Relaxed structures from a DFT study of these cases:
- an O vacancy with added S near the interface of amorphous SiO2 on amorphous InGaZnO4 (model 2)
- an O vacancy near the interface of amorphous SiO2 on amorphous InGaZnO4 (model 2)

They can include metastable forms and reference structures, such as a clean host or a free molecule. Learned potentials proposed many of the starting structures, and made any amorphous part.

A periodic cell (Ga20In20O149SSi35Zn20, charge +1, net moment 1 μB), relaxed in HSE06:
245
Lattice="11 0 0 0 11 0 0 0 26.7144" pbc="T T T"
In 8.388 5.689 0.013
In 0.044 9.056 0.043
O 3.583 9.074 0.12
Zn 9.048 1.169 0.208
O 7.001 1.418 0.179
O 7.256 3.92 0.546
Zn 10.769 3.516 0.597
O 6.764 6.862 0.714
Zn 5.918 0.075 0.907
O 6.888 9.436 0.882
O 9.799 10.573 0.965
Ga 2.588 10.546 1.089
Zn 2.734 7.602 1.226
O 9.842 7.884 1.332
Zn 2.383 2.596 1.734
O 4.038 6.292 1.714
O 4.275 0.047 1.777
O 9.56 2.43 1.754
O 1.512 9.199 1.803
O 1.035 4.111 2.008
O 9.108 5.364 2.05
O 1.681 0.878 2.144
In 8.578 9.263 2.243
Zn 10.797 6.553 2.28
Zn 10.617 0.774 2.403
In 7.967 3.482 2.589
In 5.81 6.682 2.581
O 1.554 6.865 2.947
O 3.51 3.361 3.041
In 2.914 5.306 3.185
O 6.662 2.086 3.371
O 7.531 7.688 3.431
Ga 4.604 10.311 3.46
O 8.978 10.86 3.509
Ga 1.68 8.63 3.624
O 6.835 5.128 3.667
O 3.582 8.803 3.714
In 0.128 3.655 3.801
Ga 8.572 6.043 3.794
O 6.403 10.25 3.758
Zn 4.875 2.443 4.013
Zn 1.958 0.868 4.24
O 0.197 1.686 4.21
Ga 7.431 0.723 4.363
O 9.222 4.125 4.403
O 4.517 6.309 4.426
O 10.14 6.763 4.414
O 3.908 0.669 4.492
O 0.961 10.053 4.605
Zn 10.121 0.163 5.12
O 1.596 4.7 5.064
Zn 6.945 8.736 5.086
Ga 5.821 5.227 5.345
Ga 3.771 7.769 5.432
O 1.849 7.842 5.542
O 8.658 1.432 5.611
O 4.666 3.704 5.596
Ga 2.844 3.654 6.048
O 5.072 9.071 5.952
In 0.332 6.377 6.073
O 8.38 9.616 6.062
O 6.187 1.038 6.243
O 2.345 1.88 6.199
O 6.727 6.842 6.166
In 9.053 3.339 6.413
Ga 1.143 9.557 6.444
In 4.366 0.098 6.493
O 7.099 4.346 6.475
O 0.024 0.05 6.9
O 4.042 6.736 7.028
Zn 7.876 0.469 7.212
Zn 6.153 2.776 7.245
O 9.59 5.43 7.17
Ga 0.88 1.611 7.333
O 2.738 9.958 7.26
Ga 7.79 5.927 7.383
O 10.875 3.143 7.471
Zn 5.583 7.845 7.487
O 10.938 8.411 7.473
Ga 9.126 8.92 7.539
O 2.916 4.106 7.819
O 8.033 2.331 8.092
O 1.202 6.181 8.078
Ga 3.042 5.903 8.272
O 8.286 7.56 8.47
O 4.44 0.716 8.585
Zn 10.922 4.734 8.715
O 8.423 10.242 8.703
Zn 3.354 2.52 8.822
O 1.68 1.447 8.994
O 5.419 8.868 9.037
O 5.507 3.132 9.054
O 7.1 5.514 9.115
Ga 0.705 7.841 9.209
In 3.536 9.837 9.173
O 2.583 7.906 9.636
Ga 8.53 2.692 9.783
O 4.067 5.748 9.839
Ga 5.629 4.733 9.925
Zn 9.906 10.682 9.909
Ga 8.648 6.262 9.963
O 10.507 6.638 10.01
O 9.963 1.592 10.093
In 7.137 9.101 10.098
O 0.396 9.484 10.166
O 9.24 4.362 10.275
In 5.254 1.436 10.427
Ga 0.713 2.053 10.384
O 3.668 2.777 10.805
O 0.976 3.866 10.76
O 7.345 2.147 11.144
Ga 3.597 7.173 11.098
O 3.416 10.728 11.055
O 7.903 7.383 11.266
O 6.069 10.666 11.281
O 8.698 10.003 11.393
Ga 2.679 4.079 11.567
O 5.981 4.814 11.759
O 5.211 7.861 11.802
In 1.511 10.201 11.803
Zn 10.335 4.221 11.931
O 0.851 1.17 11.963
O 2.932 5.832 12.245
S 10.648 6.453 12.368
O 2.716 8.508 12.391
In 7.597 0.468 12.465
In 4.511 9.709 12.543
Zn 6.9 3.418 12.702
In 6.561 6.531 12.734
In 9.28 8.542 12.714
Zn 1.527 7.279 13.247
O 2.572 3.557 13.332
O 0.216 9.177 13.419
O 6.206 1.779 13.484
O 10.32 3.164 13.61
In 1.185 2.035 13.816
O 8.092 4.448 13.795
O 8.013 7.429 14.002
O 8.477 10.424 14.012
O 1.952 10.993 13.99
O 5.264 10.516 14.215
In 3.39 5.155 14.287
O 5.203 6.301 14.446
Si 5.398 1.033 14.703
Si 9.212 3.719 14.709
Si 0.865 10.044 14.669
O 3.979 1.744 15.016
O 2.098 6.623 15.051
O 10.693 10.938 15.33
O 8.53 2.48 15.529
Si 9.181 10.371 15.468
Si 8.047 7.696 15.615
O 1.58 2.702 15.683
O 3.968 8.313 15.67
O 9.955 4.65 15.839
Si 5.203 7.288 15.776
O 1.432 9.047 15.784
O 9.2 8.795 15.852
O 6.534 8.153 15.956
O 6.239 1.248 16.063
Si 3.089 2.531 16.106
Si 2.461 7.861 16.07
O 3.867 4.055 16.193
Si 7.726 1.545 16.59
O 8.349 6.466 16.574
O 8.485 0.135 16.671
O 4.94 6.289 17.011
Si 9.446 5.441 17.171
Si 4.758 4.75 17.427
O 3.13 1.886 17.563
O 6.192 4.071 17.56
O 2.428 7.502 17.616
O 7.697 2.095 18.097
O 10.545 6.22 18.07
O 8.699 4.48 18.21
O 0.745 0.754 18.389
Si 7.402 3.607 18.55
Si 2.035 1.724 18.738
O 3.946 4.606 18.785
O 1.448 3.148 19.217
Si 2.552 7.865 19.187
O 9.912 9.744 19.247
O 2.992 9.387 19.461
Si 10.88 0.026 19.567
Si 10.837 6.511 19.661
O 1.129 7.461 19.804
O 2.947 1.023 19.875
O 3.67 6.958 19.879
O 7.062 3.737 20.096
Si 3.841 5.402 20.204
O 9.942 1.105 20.345
O 0.085 5.079 20.395
O 9.677 7.393 20.383
Si 2.599 10.576 20.496
Si 1.243 3.958 20.606
Si 9.312 8.961 20.582
O 1.003 10.515 20.625
O 7.726 9.038 20.946
O 2.604 4.749 20.987
O 5.193 5.321 21.026
Si 6.439 4.402 21.43
O 0.988 2.846 21.749
Si 9.433 0.556 21.794
O 9.859 9.944 21.811
O 7.817 0.511 21.911
O 3.254 10.495 21.936
O 7.479 5.349 22.174
Si 7.285 9.985 22.22
O 5.87 3.189 22.31
O 5.696 9.865 22.309
O 10.088 1.483 22.935
Si 4.437 10.578 23.006
Si 0.501 2.251 23.165
O 8.839 7.361 23.322
O 4.891 1.056 23.448
O 9.716 4.982 23.371
Si 8.328 5.822 23.461
Si 5.315 2.583 23.669
O 7.891 9.681 23.701
O 1.426 1.212 24.02
O 3.97 3.336 24.218
O 0.532 3.468 24.21
O 1.013 5.99 24.3
O 3.902 9.838 24.32
Si 8.919 8.605 24.356
Si 10.846 4.885 24.488
O 6.469 2.779 24.795
O 7.592 5.557 24.842
O 3.296 7.299 24.837
O 10.35 9.108 24.824
Si 2.114 6.359 25.422
Si 4.058 8.633 25.363
O 5.645 8.328 25.451
Si 1.238 1.274 25.644
Si 3.491 3.51 25.743
O 8.222 8.092 25.762
O 2.796 4.945 25.96
O 10.264 4.903 26.023
O 10.821 1.84 26.175
O 2.402 2.36 26.267
O 1.566 10.817 26.256
Si 6.378 2.867 26.409
Si 6.81 8.208 26.528
O 1.362 7.15 26.61
O 4.777 3.153 26.707

A periodic cell (Ga20In20O149SSi35Zn20), relaxed in HSE06:
245
Lattice="11 0 0 0 11 0 0 0 26.7144" pbc="T T T"
In 0.005 9.039 0.023
In 8.447 5.754 0.104
O 3.534 9.031 0.106
Zn 9.046 1.159 0.202
O 6.993 1.467 0.165
Zn 10.773 3.502 0.605
O 7.234 3.972 0.61
O 6.775 6.902 0.738
Zn 5.908 0.136 0.9
O 6.824 9.463 0.893
O 9.767 10.544 0.959
Ga 2.569 10.503 1.07
Zn 2.705 7.544 1.203
O 9.779 7.822 1.275
O 9.559 2.396 1.745
Zn 2.394 2.536 1.728
O 4.026 6.239 1.671
O 4.264 0.008 1.756
O 1.468 9.163 1.777
O 1.06 4.052 2.013
O 1.678 0.828 2.132
O 9.149 5.329 2.077
In 8.529 9.23 2.234
Zn 10.775 6.575 2.32
Zn 10.605 0.731 2.408
In 7.972 3.434 2.605
In 5.798 6.627 2.568
O 1.562 6.83 2.917
O 3.549 3.311 2.998
In 2.913 5.245 3.152
O 6.679 2.018 3.379
O 7.532 7.641 3.437
Ga 4.629 10.261 3.433
O 8.991 10.797 3.516
Ga 1.683 8.599 3.596
O 6.845 5.08 3.653
O 3.586 8.758 3.658
O 6.425 10.191 3.747
In 0.149 3.607 3.813
Ga 8.571 5.998 3.806
Zn 4.887 2.393 4.006
Zn 1.98 0.816 4.237
O 0.209 1.631 4.193
Ga 7.434 0.659 4.398
O 9.231 4.066 4.378
O 4.534 6.258 4.361
O 10.147 6.738 4.394
O 3.944 0.614 4.473
O 0.988 10.01 4.592
O 1.625 4.648 5.049
Zn 10.148 0.095 5.117
Zn 6.96 8.68 5.108
Ga 5.816 5.172 5.334
Ga 3.785 7.726 5.362
O 1.854 7.797 5.508
O 8.684 1.342 5.625
O 4.662 3.661 5.573
O 5.079 9.014 5.91
Ga 2.852 3.579 6.05
In 0.335 6.354 6.075
O 8.39 9.557 6.102
O 6.236 0.97 6.247
O 2.396 1.79 6.17
O 6.721 6.759 6.162
In 9.072 3.25 6.378
O 7.122 4.258 6.419
Ga 1.177 9.479 6.437
In 4.4 0.057 6.492
O 4.023 6.657 6.902
O 0.051 10.95 6.888
O 9.652 5.333 7.05
O 2.765 9.934 7.24
Zn 7.929 0.393 7.272
Ga 0.957 1.473 7.332
Zn 6.219 2.706 7.261
O 10.947 2.999 7.301
Ga 7.852 5.839 7.317
Zn 5.539 7.761 7.476
O 10.979 8.327 7.478
Ga 9.166 8.867 7.574
O 2.9 4.031 7.823
O 8.1 2.275 8.117
O 1.212 6.094 8.114
Ga 3.081 5.839 8.203
O 8.37 7.43 8.405
Zn 0.109 4.48 8.531
O 4.495 0.693 8.596
O 8.457 10.135 8.776
Zn 3.392 2.487 8.909
O 1.74 1.379 8.993
O 5.502 3.103 9.022
O 7.304 5.306 9.044
O 5.469 8.881 8.959
In 3.553 9.851 9.168
Ga 0.747 7.782 9.252
O 4.414 5.893 9.515
O 2.649 7.869 9.542
Ga 8.699 2.676 9.79
Ga 8.798 6.178 9.843
Ga 5.776 4.703 9.868
O 9.57 4.351 10.014
O 10.049 1.479 10.087
Zn 9.903 10.553 10.054
In 7.109 8.969 10.2
O 0.476 9.44 10.181
O 10.557 6.778 10.266
In 5.421 1.44 10.415
Ga 0.782 1.962 10.428
O 1.219 3.79 10.527
Ga 3.817 7.138 10.839
O 3.786 2.635 10.913
O 7.48 2.134 11.126
O 3.4 10.572 11.087
O 8.029 7.152 11.239
Zn 10.964 5.03 11.343
O 6.136 10.659 11.259
O 8.712 9.763 11.52
O 5.411 7.897 11.568
Ga 2.77 3.887 11.705
O 6.129 4.764 11.679
O 3.196 5.683 11.813
In 1.544 10.038 11.909
O 0.975 1.069 11.978
In 7.689 0.413 12.449
O 2.889 8.323 12.445
In 9.577 8.052 12.488
In 4.594 9.638 12.517
Zn 6.957 3.382 12.745
In 6.574 6.478 12.725
O 2.062 3.728 13.347
S 0.071 6.144 13.252
O 0.066 9.297 13.328
O 6.156 1.754 13.403
In 2.646 6.583 13.548
O 8.138 4.415 13.838
In 1.167 1.879 13.88
O 8.038 7.453 13.927
O 10.341 2.901 14.066
O 4.982 6.601 14.143
O 1.894 10.858 14.129
O 5.243 10.485 14.199
O 8.389 10.986 14.24
Si 5.367 1.023 14.64
Si 0.736 9.901 14.704
Si 9.164 3.661 14.83
O 3.902 1.712 14.9
Zn 0.941 4.589 14.997
O 2.124 6.261 15.544
Si 7.965 7.76 15.532
O 10.698 10.858 15.489
Si 5.058 7.33 15.597
O 3.746 8.29 15.633
Si 9.107 10.545 15.575
O 1.666 2.908 15.718
O 1.191 8.722 15.701
O 8.289 2.733 15.824
O 6.423 8.149 15.815
O 8.986 8.95 15.836
O 10.022 4.691 15.914
O 6.149 1.221 16.051
Si 3.203 2.575 16.082
Si 2.335 7.732 16.237
O 4.145 3.871 16.286
O 8.357 6.542 16.516
Si 7.566 1.606 16.716
O 4.909 6.304 16.818
O 8.504 0.305 16.855
Si 9.408 5.529 17.202
Si 4.733 4.837 17.423
O 3.053 1.745 17.455
O 2.434 7.703 17.815
O 6.163 4.395 17.959
O 10.506 6.308 18.113
O 7.404 2.163 18.221
O 8.718 4.491 18.202
O 0.713 0.709 18.391
Si 2.007 1.697 18.669
Si 7.404 3.699 18.69
O 3.715 4.835 18.665
O 1.41 3.127 19.149
O 9.939 9.702 19.293
Si 2.533 7.931 19.4
Si 10.852 0.03 19.59
Si 10.812 6.53 19.716
O 2.995 9.427 19.741
O 2.929 1.079 19.847
O 1.084 7.494 19.941
O 3.62 6.995 20.105
Si 3.786 5.402 20.177
O 9.856 1.097 20.312
O 7.341 3.788 20.287
O 0.082 5.066 20.377
O 9.626 7.374 20.449
Si 1.226 3.919 20.556
Si 9.277 8.952 20.612
Si 2.566 10.714 20.614
O 0.965 10.647 20.718
O 5.199 5.177 20.855
O 7.681 9.048 20.94
O 2.597 4.671 20.977
Si 6.447 4.401 21.476
O 0.942 2.804 21.697
Si 9.368 0.57 21.773
O 9.798 9.958 21.832
O 7.752 0.531 21.884
O 3.214 10.801 22.06
Si 7.219 10.01 22.193
O 5.857 3.164 22.321
O 7.277 5.45 22.344
O 5.622 9.908 22.268
O 10.031 1.491 22.912
Si 0.456 2.241 23.125
Si 4.438 10.648 23.069
O 9.612 5.004 23.398
O 8.798 7.407 23.353
Si 8.254 5.886 23.546
O 5.019 1.041 23.637
Si 5.352 2.608 23.718
O 7.812 9.72 23.683
O 1.381 1.218 23.998
O 0.469 3.474 24.148
O 3.971 3.33 24.216
O 0.954 5.986 24.269
O 3.881 9.819 24.318
Si 8.867 8.678 24.354
Si 10.785 4.879 24.472
O 6.501 2.92 24.822
O 3.251 7.285 24.799
O 10.307 9.179 24.805
O 7.594 5.662 24.97
Si 2.064 6.346 25.384
Si 4.021 8.604 25.35
O 5.603 8.289 25.456
Si 1.219 1.263 25.623
Si 3.471 3.508 25.735
O 8.185 8.213 25.774
O 2.749 4.934 25.924
O 10.26 4.88 26.026
O 10.809 1.835 26.162
O 2.393 2.344 26.243
O 1.551 10.807 26.234
Si 6.377 2.936 26.436
Si 6.773 8.235 26.535
O 1.323 7.142 26.575
O 4.76 3.176 26.707

A periodic cell (Ga20In20O150Si35Zn20), relaxed in r2SCAN:
245
Lattice="11 0 0 0 11 0 0 0 26.7144" pbc="T T T"
O 4.814 3.158 0.002
In 8.478 5.778 0.095
In 0.048 9.038 0.054
O 3.571 9.058 0.128
O 7.054 1.452 0.221
Zn 9.093 1.167 0.252
Zn 10.809 3.508 0.627
O 7.294 3.964 0.582
O 6.761 6.897 0.72
O 6.877 9.475 0.906
Zn 5.961 0.15 1.001
O 9.812 10.551 1.005
Ga 2.603 10.517 1.095
Zn 2.729 7.567 1.236
O 9.791 7.816 1.286
Zn 2.429 2.545 1.749
O 4.027 6.243 1.68
O 4.288 0.035 1.797
O 9.615 2.415 1.801
O 1.497 9.175 1.803
O 1.096 4.067 2.031
O 9.154 5.337 2.097
O 1.692 0.844 2.155
Zn 10.777 6.575 2.35
In 8.561 9.247 2.279
Zn 10.633 0.735 2.463
In 7.978 3.45 2.617
In 5.801 6.65 2.578
O 1.561 6.84 2.939
O 3.596 3.326 3.001
In 2.912 5.252 3.183
O 6.681 2.038 3.417
O 7.538 7.659 3.447
Ga 4.64 10.274 3.479
Ga 1.681 8.601 3.628
O 9.007 10.847 3.555
O 6.837 5.091 3.671
O 3.591 8.771 3.685
In 0.14 3.616 3.822
Ga 8.57 6.006 3.843
O 6.447 10.223 3.755
Zn 4.896 2.423 4.061
Zn 2.004 0.825 4.247
O 0.249 1.642 4.265
O 9.227 4.091 4.419
O 4.531 6.28 4.391
O 10.144 6.78 4.404
O 3.944 0.641 4.499
Ga 7.437 0.696 4.469
O 0.987 10.025 4.613
O 1.617 4.665 5.09
Zn 6.964 8.704 5.107
Zn 10.143 0.105 5.163
Ga 5.808 5.194 5.364
Ga 3.791 7.749 5.401
O 1.858 7.797 5.544
O 4.634 3.69 5.632
O 8.71 1.384 5.692
O 5.087 9.056 5.927
Ga 2.84 3.636 6.125
In 0.287 6.37 6.127
O 8.396 9.572 6.091
O 6.744 6.796 6.16
O 6.248 0.995 6.278
O 2.472 1.817 6.261
In 4.373 0.115 6.538
In 9.102 3.317 6.459
O 7.088 4.277 6.452
Ga 1.163 9.475 6.459
O 4.082 6.675 6.944
O 0.053 10.962 6.924
O 9.612 5.377 7.076
Zn 7.951 0.45 7.336
Ga 0.982 1.468 7.339
Zn 6.223 2.724 7.323
O 2.757 9.919 7.262
O 0.006 3.03 7.359
Ga 7.83 5.863 7.365
Zn 5.611 7.819 7.468
O 10.933 8.334 7.472
Ga 9.11 8.844 7.581
O 2.787 4.137 7.923
O 8.098 2.348 8.163
O 1.204 6.181 8.158
Ga 3.101 6.031 8.307
O 8.287 7.446 8.483
O 4.481 0.657 8.644
Zn 0.723 4.327 8.588
O 8.461 10.156 8.773
Zn 3.418 2.528 8.946
O 1.76 1.419 9.015
O 5.469 8.813 9.025
O 5.415 3.057 9.065
O 7.364 5.196 9.072
In 3.567 9.792 9.193
Ga 0.729 7.81 9.26
O 2.691 7.793 9.542
O 4.393 5.84 9.643
Ga 8.628 2.736 9.869
Ga 5.786 4.659 9.89
Ga 8.854 6.063 9.947
Zn 9.968 10.528 9.984
O 9.967 1.476 10.071
O 0.661 9.57 10.06
In 7.171 8.863 10.206
O 10.456 7.031 10.343
Ga 0.695 1.979 10.376
O 1.061 3.816 10.492
In 5.25 1.322 10.576
O 9.364 4.319 10.56
O 3.657 2.696 11.009
Ga 3.833 7.09 10.975
O 7.381 2.076 11.121
O 3.574 10.685 11.114
O 7.956 7.064 11.253
O 6.215 10.53 11.304
O 8.879 9.698 11.485
Ga 2.614 4 11.677
O 6.014 4.71 11.697
O 5.401 7.801 11.72
In 1.647 10.166 11.836
O 0.837 1.083 11.942
O 2.881 5.795 11.903
Zn 10.667 4.434 12.055
In 7.814 0.375 12.334
O 2.84 8.413 12.324
In 9.647 7.862 12.351
In 4.684 9.573 12.591
Zn 6.813 3.317 12.711
In 6.682 6.334 12.829
O 10.774 6.144 13
O 1.49 3.842 13.14
In 1.656 6.939 13.158
O 6.092 1.669 13.338
O 0.313 8.944 13.355
O 10.075 2.992 13.717
In 0.93 1.871 13.845
O 7.951 4.515 13.786
O 8.166 7.489 13.916
O 1.887 10.905 13.994
O 8.21 10.865 14.205
O 5.032 10.5 14.318
O 5.332 6.281 14.35
Si 5.309 1.041 14.629
Si 0.807 9.891 14.629
Si 9.032 3.747 14.706
O 3.901 1.872 14.855
Zn 0.972 4.692 14.961
O 1.8 6.444 15.231
O 10.652 10.908 15.164
Si 8.014 7.787 15.505
O 3.804 8.129 15.469
Si 9.083 10.523 15.475
O 1.562 2.927 15.579
Si 5.164 7.223 15.616
O 8.289 2.743 15.718
O 10.013 4.709 15.753
O 6.471 8.176 15.823
O 1.342 8.962 15.82
O 9.067 8.956 15.866
O 6.141 1.258 16.019
Si 3.109 2.654 16.023
Si 2.361 7.734 16.088
O 3.857 4.057 16.304
O 8.376 6.544 16.484
Si 7.582 1.615 16.648
O 8.573 0.348 16.754
O 4.907 6.376 16.979
Si 9.426 5.513 17.119
O 2.962 1.776 17.361
Si 4.741 4.843 17.405
O 6.217 4.244 17.56
O 2.449 7.502 17.662
O 10.548 6.25 18.034
O 8.731 4.466 18.112
O 7.483 2.135 18.175
O 0.667 0.737 18.348
Si 7.372 3.699 18.541
Si 1.983 1.699 18.631
O 3.993 4.672 18.819
O 1.434 3.139 19.138
Si 2.546 7.87 19.229
O 9.905 9.709 19.262
O 2.975 9.396 19.51
Si 10.841 0.022 19.557
Si 10.825 6.503 19.646
O 2.936 1.036 19.761
O 1.104 7.466 19.823
O 3.643 6.981 19.979
O 7.109 3.916 20.102
Si 3.832 5.412 20.245
O 9.886 1.091 20.333
O 0.064 5.049 20.344
O 9.648 7.357 20.384
Si 2.588 10.635 20.483
Si 1.228 3.923 20.551
Si 9.296 8.932 20.597
O 0.989 10.582 20.629
O 2.573 4.717 20.971
O 7.708 9.012 20.967
O 5.135 5.314 21.149
Si 6.441 4.446 21.473
O 0.967 2.796 21.692
Si 9.409 0.543 21.794
O 9.847 9.928 21.82
O 7.79 0.5 21.91
O 3.258 10.653 21.925
Si 7.253 9.976 22.225
O 5.947 3.16 22.312
O 7.439 5.404 22.265
O 5.66 9.852 22.307
O 10.08 1.468 22.93
Si 4.428 10.607 23.018
Si 0.506 2.227 23.135
O 9.713 4.981 23.391
O 8.876 7.383 23.355
O 4.962 1.045 23.519
Si 8.344 5.85 23.523
Si 5.383 2.586 23.689
O 7.864 9.691 23.707
O 1.429 1.193 24.006
O 4.026 3.342 24.222
O 0.555 3.459 24.167
O 1.027 5.981 24.292
O 3.848 9.829 24.297
Si 8.92 8.646 24.373
Si 10.864 4.867 24.491
O 6.534 2.814 24.818
O 3.315 7.285 24.847
O 10.352 9.172 24.828
O 7.647 5.605 24.93
Si 2.124 6.344 25.424
O 5.648 8.377 25.446
Si 4.05 8.641 25.362
Si 1.254 1.257 25.637
Si 3.522 3.498 25.748
O 8.221 8.158 25.783
O 2.798 4.923 25.959
O 10.311 4.875 26.038
O 10.841 1.838 26.179
O 2.438 2.331 26.253
O 1.575 10.8 26.258
Si 6.429 2.905 26.436
Si 6.802 8.252 26.542
O 1.361 7.14 26.605
